Relaxed structures from a DFT study of an O vacancy near the interface of amorphous ZrO2 on amorphous Al2O3

They can include metastable forms and reference structures, such as a clean host or a free molecule. Learned potentials proposed many of the starting structures, and made any amorphous part.

A periodic cell (Al52O157Zr40, charge +2), relaxed in r2SCAN:
249
Lattice="11 0 0 0 11 0 0 0 23.5601" pbc="T T T"
Al 7.7 5.695 0.012
Al 3.241 6.99 0.037
O 6.386 2.717 0.064
O 0.63 4.424 0.113
Zr 10.997 6.488 0.145
Zr 1.097 9.375 0.284
O 2.217 0.112 0.49
O 9.488 3.051 0.504
O 3.693 5.261 0.534
O 7.11 7.232 0.637
Zr 7.973 1.765 0.844
Zr 4.476 2.345 0.797
Zr 4.634 9.718 0.805
O 10.141 8.27 1.059
Zr 8.09 8.903 1.102
O 1.661 7.455 1.248
O 4.388 7.639 1.3
O 8.521 10.957 1.53
O 0.718 1.823 1.633
O 7.446 4.963 1.664
O 6.327 9.717 1.799
Zr 5.346 5.774 1.926
Zr 10.926 3.707 2.08
O 10.226 5.825 2.116
O 5.063 3.762 2.212
O 0.932 9.635 2.441
O 3.494 9.905 2.41
Zr 2.01 0.475 2.632
O 6.667 1.493 2.578
O 3.804 1.56 2.596
O 1.588 4.194 2.958
Zr 10.667 7.931 3.048
Zr 2.927 8.037 3.123
O 8.568 8.878 3.142
O 3.854 6.25 3.355
Zr 8.288 5.267 3.466
Zr 7.415 10.764 3.528
O 9.474 3.545 3.565
O 6.585 6.575 3.555
Zr 5.276 2.478 3.934
O 1.285 6.943 3.943
O 9.173 0.727 4.149
O 6.945 3.828 4.402
Zr 2.506 5.061 4.431
O 9.467 6.88 4.399
O 1.275 0.797 4.474
O 6.137 9.37 4.525
O 4.335 4.15 4.747
Zr 7.639 7.911 4.885
O 3.358 8.748 4.917
O 10.954 8.919 4.961
Zr 8.513 2.46 5.106
O 6.73 1.329 5.165
Zr 10.513 10.829 5.499
O 4.222 1.4 5.56
O 1.822 3.41 5.618
O 8.518 9.732 5.612
O 7.688 5.851 5.691
Zr 5.744 5.133 5.981
Zr 0.026 7.151 6.09
Zr 2.33 1.503 6.192
O 10.325 5.151 6.239
Zr 4.873 8.827 6.186
O 10.206 1.878 6.264
O 1.797 5.949 6.263
O 4.428 6.665 6.472
O 6.779 8.128 6.738
O 1.339 10.843 6.802
O 8.089 3.257 6.941
O 4.993 3.525 7.119
Zr 0.812 4.188 7.237
Zr 5.682 1.488 7.272
O 5.676 10.371 7.424
Zr 8.604 5.216 7.542
O 1.128 8.153 7.516
Zr 7.804 9.785 7.52
O 9.902 10.523 7.533
O 7.681 0.822 7.743
O 9.55 7.232 7.654
O 1.543 2.381 7.949
O 6.534 5.357 7.923
Zr 2.797 6.992 7.911
O 3.731 8.809 8.014
Zr 9.418 1.765 8.214
O 3.842 0.996 8.378
O 10.13 3.816 8.482
Zr 0.664 9.987 8.507
O 1.516 5.491 8.645
Zr 5.218 4.271 9.042
O 6.054 2.395 9.125
O 8.415 9.26 9.411
O 10.906 0.818 9.518
O 4.169 6.079 9.451
Zr 4.275 10.166 9.451
O 8.603 5.602 9.587
Zr 2.255 1.862 9.789
O 3.302 3.666 9.753
O 2.189 10.573 9.777
Zr 9.519 7.443 9.887
O 8.833 2.294 10.123
O 5.781 8.565 10.087
O 0.102 8.746 10.078
O 2.361 7.437 10.231
O 5.974 0.015 10.307
O 0.926 3.686 10.646
Zr 2.2 5.315 10.552
Zr 9.637 4.106 10.654
Zr 5.844 1.865 11.087
O 5.732 3.999 11.056
O 10.69 6.075 11.098
Zr 4.512 7.365 11.079
Zr 7.301 9.619 11.109
O 3.864 1.467 11.271
O 3.684 9.233 11.374
Zr 10.162 0.877 11.464
O 8.486 7.893 11.561
Zr 1.577 8.991 11.602
O 1.372 1.44 11.714
O 8.149 0.415 11.891
O 8.292 4.497 12.182
O 3.31 5.963 12.193
O 6.21 6.59 12.172
O 10.236 2.737 12.254
Al 6.561 4.855 12.303
O 10.963 10.161 12.291
Al 0.951 3.152 12.375
Al 2.842 1.198 12.813
Al 10.816 6.291 12.877
O 6.494 2.157 12.983
O 1.176 7.48 12.991
Al 7.594 7.388 13.097
O 6.971 9.142 13.106
O 0.766 4.79 13.182
O 2.137 10.485 13.389
O 2.312 2.874 13.513
Al 8.109 1.361 13.554
O 4.313 0.619 13.74
O 9.149 6.356 13.684
O 9.806 0.76 13.848
Al 2.805 6.594 13.813
O 6.633 4.652 14.065
O 3.604 8.205 14.077
Al 0.328 10.712 14.076
Al 8.425 4.588 14.17
Al 5.629 1.54 14.414
Al 3.618 10.03 14.414
O 8.657 2.848 14.465
O 4.409 5.875 14.648
O 7.028 0.467 14.732
Al 1.549 4.097 14.838
Al 6.862 9.684 14.813
O 6.8 7.375 14.877
O 0.838 1.228 15.086
Al 10.213 2.142 15.115
O 1.972 5.844 15.242
Al 4.931 7.551 15.173
Al 5.404 4.614 15.323
O 5.19 9.501 15.426
O 10.832 9.658 15.395
O 10.833 3.864 15.464
O 5.205 2.802 15.589
O 8.226 9.202 15.831
O 3.108 10.855 15.924
O 8.421 5.233 15.977
Al 8.197 7.339 16.105
Al 2.183 1.36 16.218
O 2.392 3.207 16.167
O 9.972 7.095 16.395
O 9.604 1.239 16.524
Al 10.235 5.211 16.613
Al 9.283 10.439 16.582
Al 0.044 8.473 16.683
O 4.283 7.346 16.824
Al 2.275 6.261 16.995
O 5.832 4.906 17.072
Al 4.318 10.327 17.191
O 1.604 7.919 17.34
Al 5.488 2.404 17.365
O 7.223 2.872 17.53
Al 7.626 4.686 17.522
O 0.724 5.48 17.528
O 5.314 0.722 17.574
O 7.32 7.18 17.676
Al 8.47 1.671 17.779
O 10.321 9.696 17.824
O 2.477 1.547 17.93
O 7.991 10.987 17.865
Al 2.514 3.395 17.966
Al 5.566 7.62 17.992
O 9.552 4.409 18.131
O 3.175 5.182 18.108
O 5.469 9.336 18.181
O 2.932 10.07 18.387
O 4.383 3.165 18.611
Al 4.893 4.979 18.665
Al 2.089 8.653 18.879
Al 6.759 10.3 18.904
O 1.131 3.506 19.133
Al 0.121 4.989 19.193
O 7.549 5.127 19.275
Al 2.641 0.491 19.44
O 9.001 2.097 19.375
O 5.304 6.59 19.373
Al 10.632 10.369 19.437
Al 7.893 7.005 19.497
O 0.805 0.622 19.719
O 9.609 6.968 19.711
Al 8.728 3.867 19.834
O 7.453 8.877 19.759
O 0.649 8.993 19.865
O 1.042 6.225 20.141
O 3.008 7.877 20.142
O 6.596 0.392 20.376
Al 0.952 2.276 20.387
O 2.703 1.951 20.496
O 5.289 4.433 20.5
Al 3.94 3.173 20.572
Al 10.948 7.551 20.596
O 9.379 10.815 20.584
O 10.206 4.249 20.739
Al 8.147 1.291 20.761
O 3.736 10.587 20.787
Al 2.621 6.248 20.962
O 7.795 3.075 21.191
Al 5.669 6.058 21.215
O 2.892 4.459 21.31
O 7.18 6.98 21.25
Al 3.893 8.835 21.377
Al 7.125 8.721 21.48
Al 5.156 0.37 21.581
O 5.032 2.203 21.572
Al 6.277 3.452 21.945
O 4.245 6.897 21.929
O 5.545 9.36 22.034
O 0.341 2.356 22.078
O 0.067 8.035 22.316
Al 9.43 10.623 22.32
O 8.307 0.961 22.548
Al 10.224 3.805 22.525
O 1.88 6.247 22.635
O 8.351 9.268 22.63
O 6.315 5.081 22.674
O 9.345 5.477 22.959
O 2.999 8.817 22.992
Al 2.412 4.455 23.08
O 10.956 10.892 23.095
O 4.956 0.481 23.437
Al 1.155 1.458 23.447
O 2.687 2.707 23.489

A periodic cell (Al52O157Zr40, charge +1, net moment 1 μB), relaxed in r2SCAN:
249
Lattice="11 0 0 0 11 0 0 0 23.5601" pbc="T T T"
Al 3.266 7.075 0.048
O 0.694 4.484 0.139
Zr 0.021 6.539 0.157
Zr 1.115 9.434 0.346
O 2.32 0.123 0.537
Zr 4.574 2.294 0.541
O 9.592 3.079 0.506
O 3.715 5.357 0.532
O 7.076 7.237 0.534
Zr 8.11 1.769 0.793
Zr 4.503 9.855 0.954
O 10.122 8.278 1.065
Zr 8.048 8.901 1.079
O 1.685 7.525 1.249
O 4.392 7.717 1.354
O 8.598 10.925 1.449
O 7.486 4.982 1.583
O 0.829 1.889 1.655
O 6.309 9.79 1.745
Zr 5.394 5.797 1.838
O 5.097 3.729 2.031
Zr 0.002 3.774 2.14
O 10.236 5.848 2.122
O 4.077 1.334 2.267
O 0.824 9.774 2.41
O 6.905 1.565 2.528
O 3.415 9.857 2.629
Zr 2.065 0.539 2.719
O 1.622 4.258 3.068
Zr 10.673 8.009 3.066
O 8.518 8.921 3.123
Zr 2.996 7.909 3.203
Zr 8.302 5.331 3.39
O 3.96 6.124 3.364
O 6.661 6.686 3.368
Zr 7.474 10.784 3.456
Zr 5.307 2.449 3.629
O 9.498 3.588 3.571
O 1.297 7.008 3.872
O 9.146 0.738 4.195
O 6.939 3.902 4.23
O 9.405 6.944 4.403
O 6.085 9.56 4.43
O 1.153 0.772 4.522
Zr 2.627 5.021 4.591
O 4.336 3.832 4.714
Zr 7.469 7.943 4.868
O 10.946 8.951 4.966
O 6.598 1.411 5.113
Zr 8.431 2.506 5.062
O 3.437 8.43 5.09
Zr 10.481 10.831 5.525
O 8.5 9.667 5.639
O 1.833 3.398 5.657
O 7.506 5.969 5.709
O 4.218 0.505 6.035
Zr 5.775 4.796 5.989
Zr 2.377 1.435 6.124
Zr 10.854 7.153 6.108
Zr 4.784 9.477 6.083
O 1.558 5.934 6.166
O 10.088 1.976 6.289
O 10.151 5.16 6.285
O 4.121 5.937 6.404
O 6.499 8.328 6.643
O 7.701 3.425 6.743
O 1.34 10.866 6.827
O 4.847 3.269 7.178
Zr 0.712 4.142 7.201
Zr 5.802 1.453 7.388
O 1.088 8.097 7.472
Zr 8.46 5.23 7.551
Zr 7.817 9.717 7.563
O 9.951 10.465 7.561
O 7.814 0.82 7.653
Zr 2.855 6.923 7.693
O 9.368 7.32 7.651
O 5.803 10.409 7.842
O 1.504 2.345 7.934
O 3.759 8.768 7.924
O 6.386 5.298 7.959
Zr 9.581 1.631 8.276
O 9.992 3.755 8.44
O 1.52 5.463 8.546
Zr 0.736 9.865 8.496
O 3.879 0.987 8.697
Zr 5.072 4.204 9.045
O 6.136 2.395 9.212
O 4.087 6.064 9.411
O 0 0.736 9.546
O 8.396 9.301 9.481
Zr 4.299 10.072 9.496
O 8.571 5.596 9.579
Zr 2.242 1.781 9.781
O 3.198 3.65 9.774
O 2.194 10.435 9.843
Zr 9.461 7.452 9.924
O 8.924 2.181 10.134
O 5.787 8.518 10.122
O 0.055 8.717 10.078
O 2.3 7.437 10.267
Zr 2.108 5.358 10.496
O 0.814 3.727 10.644
Zr 9.602 4.069 10.636
O 5.852 10.982 10.578
Zr 5.699 1.89 11.149
O 5.612 4.039 11.073
O 10.651 6.076 11.097
Zr 4.489 7.294 11.067
Zr 7.272 9.629 11.176
O 3.759 1.566 11.396
O 3.698 9.143 11.447
Zr 10.175 0.858 11.493
O 8.453 7.871 11.599
Zr 1.579 8.968 11.597
O 1.316 1.449 11.747
O 8.182 0.372 11.942
O 8.246 4.465 12.153
O 3.261 5.932 12.188
O 6.18 6.578 12.198
O 10.189 2.736 12.28
Al 6.524 4.845 12.293
O 10.954 10.122 12.31
Al 0.901 3.179 12.369
Al 2.775 1.225 12.884
Al 10.787 6.288 12.879
O 6.482 2.14 12.989
O 1.15 7.464 13.018
Al 7.557 7.365 13.126
O 0.708 4.792 13.206
O 6.957 9.12 13.158
O 2.125 10.481 13.397
O 2.248 2.897 13.537
Al 8.111 1.35 13.552
O 9.117 6.327 13.686
O 4.273 0.64 13.801
Al 2.771 6.589 13.806
O 9.817 0.752 13.86
O 6.625 4.645 14.057
O 3.565 8.195 14.133
Al 0.328 10.688 14.075
Al 8.411 4.569 14.155
Al 5.623 1.533 14.439
Al 3.593 10.02 14.426
O 8.651 2.836 14.476
O 7.03 0.465 14.743
O 4.394 5.873 14.658
Al 1.538 4.083 14.843
Al 6.856 9.69 14.844
O 6.783 7.34 14.907
O 0.849 1.204 15.091
Al 10.222 2.129 15.108
O 1.963 5.827 15.249
Al 4.914 7.543 15.189
Al 5.406 4.625 15.319
O 5.184 9.497 15.446
O 10.819 9.641 15.398
O 10.835 3.839 15.488
O 5.214 2.827 15.58
O 8.227 9.181 15.837
O 3.069 10.804 15.945
O 8.425 5.217 15.977
Al 8.201 7.314 16.101
Al 2.186 1.335 16.23
O 2.392 3.188 16.173
O 9.979 7.079 16.389
O 9.618 1.218 16.511
Al 10.241 5.191 16.613
Al 9.31 10.417 16.56
Al 0.057 8.453 16.682
O 4.311 7.352 16.853
Al 2.269 6.246 16.993
O 5.846 4.894 17.074
Al 4.34 10.307 17.174
Al 5.494 2.414 17.347
O 1.624 7.913 17.334
O 5.292 0.738 17.458
O 7.237 2.854 17.544
Al 7.637 4.665 17.517
O 0.72 5.488 17.537
O 7.346 7.163 17.684
Al 8.49 1.651 17.764
O 10.341 9.684 17.819
O 8.011 10.967 17.844
O 2.474 1.537 17.94
Al 2.522 3.38 17.967
Al 5.6 7.623 18.006
O 9.569 4.381 18.121
O 3.184 5.173 18.091
O 5.519 9.346 18.199
O 2.969 10.065 18.393
O 4.391 3.157 18.605
Al 4.896 4.975 18.65
Al 2.126 8.647 18.87
Al 6.854 10.239 18.919
O 1.147 3.522 19.138
Al 0.136 5.018 19.208
O 9.088 2.059 19.342
O 7.588 5.112 19.266
Al 2.667 0.49 19.448
O 5.314 6.58 19.376
Al 10.676 10.362 19.421
Al 7.962 6.959 19.483
O 0.835 0.619 19.738
O 9.687 6.892 19.689
O 7.566 8.83 19.746
Al 8.78 3.836 19.796
O 0.68 8.98 19.846
O 3.044 7.897 20.148
O 1.093 6.231 20.151
O 6.652 0.403 20.321
Al 0.973 2.286 20.389
O 2.724 1.97 20.487
O 5.323 4.418 20.473
Al 3.955 3.188 20.578
Al 10.988 7.549 20.601
O 9.421 10.769 20.566
Al 8.221 1.266 20.726
O 10.233 4.235 20.739
O 3.747 10.609 20.774
Al 2.665 6.283 20.975
O 7.812 3.039 21.099
Al 5.689 6.057 21.196
O 7.237 6.936 21.233
O 2.944 4.5 21.322
Al 3.941 8.857 21.378
Al 5.228 0.312 21.518
Al 7.191 8.68 21.462
O 5.032 2.207 21.611
Al 6.335 3.444 21.88
O 4.291 6.928 21.934
O 5.616 9.366 21.866
O 0.41 2.389 22.092
O 0.065 8.069 22.312
Al 9.504 10.597 22.311
O 8.419 0.968 22.495
Al 10.31 3.835 22.54
O 6.328 5.056 22.64
O 1.914 6.314 22.634
O 8.391 9.262 22.614
O 9.396 5.5 22.936
O 3.065 8.88 23.016
Al 2.453 4.518 23.09
O 0.032 10.937 23.077
O 5.04 0.408 23.334
O 2.726 2.754 23.44
Al 1.24 1.497 23.471
O 6.527 2.681 23.533
Al 7.729 5.713 23.494

A periodic cell (Al52O157Zr40, charge +2), relaxed in HSE06:
249
Lattice="11 0 0 0 11 0 0 0 23.5601" pbc="T T T"
Al 3.272 7.048 0.059
O 0.717 4.48 0.179
Zr 0.041 6.538 0.171
Zr 1.137 9.428 0.32
O 2.302 0.133 0.53
O 9.606 3.071 0.512
O 7.112 7.282 0.499
Zr 4.559 2.264 0.625
O 3.731 5.339 0.557
Zr 8.131 1.763 0.757
Zr 4.582 9.76 0.917
O 10.153 8.274 1.071
Zr 8.092 8.917 1.075
O 1.697 7.539 1.258
O 4.423 7.663 1.363
O 7.513 5.044 1.54
O 8.632 10.939 1.464
O 0.843 1.888 1.675
O 6.356 9.777 1.727
Zr 5.427 5.791 1.848
O 5.183 3.732 2.035
O 10.272 5.851 2.125
Zr 0.069 3.778 2.154
O 0.818 9.816 2.384
O 4.005 1.463 2.47
O 6.952 1.549 2.504
O 3.438 9.832 2.541
Zr 2.05 0.489 2.697
Zr 10.711 8.055 3.066
O 8.571 8.937 3.117
O 1.605 4.213 3.238
Zr 3.048 7.892 3.217
Zr 8.367 5.376 3.304
O 3.981 6.092 3.388
O 6.723 6.697 3.374
O 9.549 3.628 3.539
Zr 7.616 10.81 3.47
Zr 5.486 2.501 3.628
O 1.321 7.106 3.89
O 9.281 0.793 4.188
O 7.039 3.948 4.2
O 9.446 6.976 4.4
O 6.177 9.618 4.41
O 1.411 0.784 4.547
O 4.454 3.803 4.72
Zr 2.743 4.948 4.669
Zr 7.526 7.984 4.87
O 3.573 8.486 5.04
O 10.978 8.999 4.97
O 6.773 1.447 5.087
Zr 8.581 2.565 5.055
Zr 10.654 10.895 5.501
O 8.55 9.73 5.607
O 7.518 6.047 5.776
O 4.338 0.632 5.891
O 2.075 3.344 5.899
Zr 5.859 4.824 6
Zr 4.877 9.571 6.038
O 1.595 5.917 6.135
Zr 10.911 7.151 6.074
O 10.18 5.153 6.25
O 10.181 2.055 6.267
O 4.148 5.909 6.409
Zr 2.58 1.432 6.556
O 6.561 8.449 6.635
O 7.657 3.443 6.695
O 1.412 10.88 6.868
O 4.91 3.27 7.16
Zr 0.711 4.169 7.191
Zr 6.051 1.58 7.261
O 1.162 8.099 7.429
Zr 7.888 9.839 7.524
O 10.051 10.491 7.515
Zr 8.496 5.268 7.557
O 9.472 7.273 7.648
O 7.986 0.909 7.655
Zr 2.901 6.93 7.686
O 5.851 10.584 7.78
O 3.837 8.795 7.888
O 6.419 5.267 7.979
O 1.204 2.334 8.078
Zr 9.814 1.664 8.293
O 9.974 3.826 8.428
O 3.544 1.012 8.462
O 1.535 5.481 8.519
Zr 0.758 9.815 8.517
Zr 5.075 4.178 9.027
O 6.076 2.336 9.198
O 4.098 6.04 9.397
O 8.38 9.289 9.427
Zr 4.288 10.073 9.468
O 0.026 0.628 9.619
O 8.569 5.624 9.572
O 3.185 3.629 9.702
Zr 2.148 1.808 9.845
Zr 9.456 7.453 9.915
O 2.21 10.383 9.855
O 9.047 2.179 10.097
O 5.745 8.552 10.081
O 0.072 8.68 10.069
O 2.338 7.432 10.231
Zr 2.146 5.354 10.453
O 5.81 10.989 10.535
Zr 9.607 4.094 10.638
O 0.856 3.729 10.662
Zr 4.477 7.304 11.049
O 5.604 4.009 11.052
O 10.628 6.06 11.092
Zr 7.251 9.632 11.132
Zr 5.677 1.882 11.154
O 3.729 1.54 11.343
O 3.699 9.134 11.427
Zr 10.153 0.869 11.525
O 8.432 7.897 11.563
Zr 1.582 8.967 11.599
O 1.293 1.455 11.777
O 8.151 0.386 11.9
O 8.226 4.451 12.107
O 3.256 5.939 12.159
O 6.173 6.578 12.15
O 10.185 2.766 12.268
Al 6.514 4.845 12.264
O 10.963 10.12 12.298
Al 0.891 3.199 12.394
Al 2.764 1.224 12.885
Al 10.784 6.282 12.87
O 6.452 2.129 12.982
O 1.147 7.457 12.988
Al 7.544 7.369 13.093
O 6.942 9.126 13.109
O 0.7 4.798 13.229
O 2.12 10.477 13.385
Al 8.082 1.349 13.539
O 2.243 2.898 13.54
O 9.1 6.317 13.65
O 4.253 0.65 13.793
O 9.806 0.761 13.817
Al 2.773 6.577 13.799
O 6.621 4.665 14.026
Al 8.401 4.573 14.142
O 3.546 8.192 14.126
Al 0.319 10.684 14.068
O 8.635 2.837 14.448
Al 3.58 10.018 14.423
Al 5.608 1.524 14.45
O 4.396 5.887 14.642
O 7.017 0.449 14.715
Al 6.846 9.668 14.812
Al 1.522 4.075 14.86
O 6.783 7.368 14.879
O 0.823 1.197 15.091
Al 10.197 2.126 15.1
Al 4.901 7.556 15.184
Al 5.412 4.641 15.302
O 1.967 5.816 15.25
O 5.171 9.5 15.414
O 10.803 9.639 15.388
O 10.816 3.83 15.493
O 5.213 2.852 15.552
O 8.213 9.182 15.828
O 3.047 10.792 15.94
O 8.412 5.218 15.971
Al 8.194 7.318 16.094
Al 2.164 1.323 16.233
O 2.372 3.172 16.181
O 9.972 7.079 16.374
O 9.565 1.206 16.486
Al 10.221 5.187 16.616
Al 9.291 10.408 16.56
Al 0.05 8.454 16.672
O 4.342 7.361 16.852
Al 2.233 6.229 16.995
O 5.838 4.889 17.067
Al 4.338 10.317 17.161
Al 5.48 2.442 17.32
O 1.616 7.904 17.333
O 5.267 0.768 17.372
O 7.224 2.858 17.537
Al 7.629 4.669 17.522
O 0.696 5.48 17.545
O 7.355 7.158 17.687
Al 8.455 1.638 17.757
O 10.343 9.69 17.807
O 2.451 1.522 17.943
O 8.002 10.95 17.869
Al 2.516 3.366 17.972
Al 5.616 7.636 18.009
O 9.551 4.385 18.128
O 3.17 5.175 18.087
O 5.528 9.366 18.184
O 2.978 10.055 18.399
O 4.376 3.161 18.593
Al 4.881 4.982 18.639
Al 2.127 8.637 18.869
Al 6.862 10.212 18.952
O 1.147 3.517 19.149
Al 0.123 5.002 19.219
O 9.052 2.053 19.334
O 7.576 5.104 19.278
Al 2.661 0.477 19.448
O 5.328 6.581 19.377
Al 10.678 10.358 19.411
Al 7.95 6.94 19.504
O 9.669 6.894 19.727
O 0.834 0.61 19.759
Al 8.76 3.821 19.802
O 7.511 8.788 19.788
O 0.672 8.968 19.835
O 1.078 6.212 20.171
O 3.03 7.883 20.161
O 6.637 0.371 20.351
Al 0.986 2.281 20.398
O 2.734 1.955 20.482
O 5.308 4.41 20.468
O 9.411 10.757 20.544
Al 3.956 3.18 20.576
Al 10.99 7.544 20.61
Al 8.202 1.254 20.718
O 10.219 4.205 20.746
O 3.751 10.585 20.79
Al 2.655 6.267 20.986
O 7.791 3.021 21.108
Al 5.681 6.033 21.193
O 2.942 4.484 21.337
O 7.24 6.905 21.286
Al 3.937 8.837 21.387
Al 5.204 0.314 21.55
Al 7.172 8.655 21.513
O 5.023 2.192 21.616
Al 6.321 3.417 21.903
O 4.287 6.91 21.935
O 5.601 9.352 21.951
O 0.442 2.402 22.109
O 0.102 8.064 22.324
Al 9.52 10.59 22.283
O 8.438 0.959 22.485
Al 10.323 3.836 22.553
O 6.321 5.035 22.645
O 8.406 9.267 22.615
O 1.92 6.291 22.655
O 9.428 5.51 22.94
O 3.075 8.854 23.03
Al 2.475 4.505 23.103
O 0.04 10.921 23.062
O 4.992 0.409 23.389
Al 7.734 5.764 23.417
Al 1.236 1.496 23.481
O 2.757 2.751 23.485
O 6.498 2.637 23.555

A periodic cell (Al52O157Zr40, charge +2), relaxed in HSE06:
249
Lattice="11 0 0 0 11 0 0 0 23.5601" pbc="T T T"
Al 7.699 5.707 0.009
Al 3.232 6.981 0.046
O 6.359 2.699 0.071
O 0.63 4.414 0.133
Zr 0.004 6.475 0.16
Zr 1.1 9.362 0.289
O 2.178 0.116 0.5
O 9.478 3.043 0.515
O 3.693 5.264 0.551
O 7.18 7.278 0.589
Zr 7.961 1.768 0.834
Zr 4.474 2.297 0.833
Zr 4.688 9.664 0.779
O 10.171 8.268 1.077
Zr 8.137 8.915 1.106
O 1.675 7.449 1.236
O 4.402 7.617 1.303
O 8.507 10.981 1.535
O 0.717 1.832 1.652
O 7.412 5.001 1.673
O 6.356 9.706 1.787
Zr 5.309 5.737 1.953
Zr 10.918 3.712 2.095
O 10.236 5.822 2.114
O 5.04 3.741 2.228
O 3.51 9.894 2.346
O 0.969 9.606 2.445
Zr 2.013 0.454 2.611
O 3.789 1.55 2.638
O 6.634 1.493 2.569
O 1.554 4.215 2.982
Zr 10.681 7.921 3.064
Zr 2.94 8.051 3.107
O 8.578 8.894 3.144
O 3.838 6.249 3.351
Zr 8.265 5.273 3.474
Zr 7.388 10.777 3.495
O 9.444 3.55 3.565
O 6.577 6.572 3.572
O 1.304 6.958 3.936
Zr 5.258 2.489 3.966
O 9.125 0.709 4.173
O 1.244 0.778 4.441
O 6.933 3.835 4.41
Zr 2.495 5.082 4.433
O 9.465 6.878 4.385
O 6.177 9.393 4.529
O 4.328 4.169 4.76
Zr 7.655 7.928 4.875
O 3.425 8.755 4.875
O 10.962 8.909 4.96
Zr 8.497 2.453 5.103
O 6.695 1.357 5.161
Zr 10.48 10.813 5.51
O 4.176 1.424 5.606
O 1.791 3.436 5.599
O 8.563 9.689 5.65
O 7.704 5.855 5.682
Zr 5.762 5.147 5.976
Zr 2.261 1.521 6.117
Zr 0.039 7.166 6.11
O 10.2 1.846 6.24
Zr 4.895 8.822 6.193
O 10.362 5.177 6.253
O 1.812 5.97 6.265
O 4.445 6.675 6.489
O 6.789 8.14 6.718
O 1.309 10.863 6.793
O 8.157 3.269 6.928
O 5.058 3.526 7.11
Zr 0.841 4.205 7.248
Zr 5.657 1.479 7.307
O 5.69 10.37 7.417
Zr 8.64 5.227 7.522
O 1.151 8.167 7.513
Zr 7.803 9.801 7.518
O 9.894 10.538 7.555
O 7.678 0.839 7.723
O 9.582 7.227 7.659
O 1.599 2.391 7.919
O 6.566 5.359 7.898
Zr 2.811 7.011 7.917
O 3.754 8.815 8.005
Zr 9.423 1.778 8.195
O 3.904 0.982 8.487
O 10.169 3.821 8.471
Zr 0.666 10.004 8.503
O 1.569 5.486 8.637
Zr 5.268 4.281 9.021
O 6.075 2.407 9.137
O 8.379 9.242 9.396
O 10.95 0.839 9.495
O 4.206 6.064 9.464
Zr 4.279 10.145 9.481
O 8.623 5.601 9.556
O 3.354 3.642 9.716
Zr 2.264 1.849 9.78
O 2.192 10.563 9.77
Zr 9.509 7.444 9.89
O 8.893 2.294 10.098
O 5.761 8.587 10.107
O 0.103 8.742 10.056
O 2.393 7.416 10.202
O 5.944 0.027 10.382
Zr 2.297 5.286 10.513
Zr 9.653 4.12 10.639
O 0.985 3.716 10.65
O 5.728 4.022 11.048
Zr 5.746 1.898 11.083
O 10.643 6.082 11.102
Zr 4.515 7.371 11.085
Zr 7.311 9.639 11.115
O 3.806 1.495 11.308
Zr 10.196 0.899 11.443
O 3.656 9.213 11.38
O 8.48 7.908 11.553
Zr 1.562 8.978 11.59
O 1.356 1.454 11.71
O 8.217 0.382 11.871
O 8.298 4.503 12.149
O 10.243 2.763 12.213
O 3.309 5.973 12.191
O 6.213 6.603 12.159
Al 6.579 4.873 12.278
O 10.982 10.169 12.27
Al 0.95 3.178 12.372
Al 2.804 1.205 12.843
O 6.491 2.117 12.937
Al 10.809 6.287 12.87
O 1.168 7.48 12.972
Al 7.595 7.396 13.09
O 6.974 9.146 13.097
O 0.744 4.794 13.205
O 2.126 10.491 13.394
Al 8.119 1.351 13.515
O 2.279 2.876 13.529
O 9.14 6.354 13.677
O 4.285 0.641 13.766
O 9.828 0.782 13.819
Al 2.805 6.594 13.819
O 6.639 4.662 14.035
O 3.586 8.21 14.095
Al 0.324 10.714 14.07
Al 8.428 4.591 14.15
Al 5.635 1.538 14.403
O 8.657 2.849 14.426
Al 3.602 10.037 14.424
O 4.413 5.896 14.648
O 7.038 0.465 14.699
Al 6.86 9.684 14.803
Al 1.528 4.087 14.85
O 6.801 7.389 14.873
O 0.824 1.219 15.107
Al 10.2 2.139 15.109
O 1.971 5.834 15.247
Al 4.926 7.57 15.181
Al 5.418 4.636 15.302
O 5.187 9.514 15.411
O 10.81 9.661 15.389
O 5.217 2.834 15.543
O 10.815 3.856 15.478
O 8.216 9.205 15.835
O 3.076 10.828 15.937
O 8.411 5.229 15.975
Al 8.19 7.343 16.107
Al 2.172 1.346 16.23
O 2.377 3.194 16.178
O 9.963 7.097 16.395
O 9.56 1.235 16.506
Al 10.212 5.204 16.619
Al 9.276 10.438 16.578
Al 0.033 8.478 16.679
O 4.319 7.374 16.834
Al 2.229 6.244 17
O 5.823 4.898 17.065
Al 4.322 10.336 17.185
Al 5.469 2.442 17.324
O 1.592 7.913 17.342
O 5.272 0.767 17.472
O 7.209 2.875 17.515
Al 7.616 4.681 17.522
O 0.694 5.473 17.539
O 7.328 7.18 17.686
Al 8.437 1.663 17.771
O 10.325 9.71 17.82
O 2.453 1.539 17.941
O 7.984 10.975 17.878
Al 2.504 3.386 17.973
Al 5.584 7.643 18.004
O 9.535 4.403 18.137
O 3.157 5.188 18.099
O 5.493 9.368 18.189
O 2.942 10.06 18.4
O 4.368 3.177 18.598
Al 4.875 4.993 18.651
Al 2.085 8.645 18.882
Al 6.806 10.259 18.946
O 1.126 3.506 19.147
Al 0.101 4.983 19.208
O 7.537 5.117 19.274
Al 2.637 0.482 19.443
O 8.964 2.092 19.366
O 5.303 6.595 19.372
Al 10.633 10.368 19.438
Al 7.897 6.976 19.51
O 0.808 0.614 19.743
O 9.613 6.932 19.733
Al 8.711 3.854 19.835
O 7.468 8.843 19.791
O 0.634 8.978 19.859
O 1.038 6.208 20.156
O 2.989 7.868 20.156
O 6.594 0.364 20.39
Al 0.964 2.274 20.4
O 2.711 1.944 20.492
O 5.276 4.434 20.496
Al 3.941 3.172 20.567
Al 10.95 7.536 20.607
O 9.376 10.823 20.577
O 10.19 4.223 20.747
Al 8.131 1.292 20.761
O 3.736 10.571 20.797
Al 2.614 6.234 20.979
O 7.776 3.068 21.191
Al 5.661 6.047 21.215
O 2.892 4.444 21.329
O 7.179 6.955 21.259
Al 3.884 8.822 21.385
Al 7.13 8.69 21.513
Al 5.143 0.367 21.583
O 5.037 2.192 21.553
O 4.234 6.884 21.93
Al 6.264 3.445 21.953
O 0.352 2.356 22.092
O 5.542 9.329 22.053
O 0.076 8.013 22.329
Al 9.431 10.635 22.311
O 8.31 0.971 22.548
Al 10.222 3.802 22.54
O 1.876 6.225 22.648
O 8.358 9.285 22.632
O 6.315 5.073 22.677
O 9.354 5.468 22.976
O 3 8.812 23.001
Al 2.421 4.442 23.099
O 10.947 10.872 23.103
O 4.931 0.457 23.44
Al 1.133 1.461 23.469
O 2.71 2.701 23.523
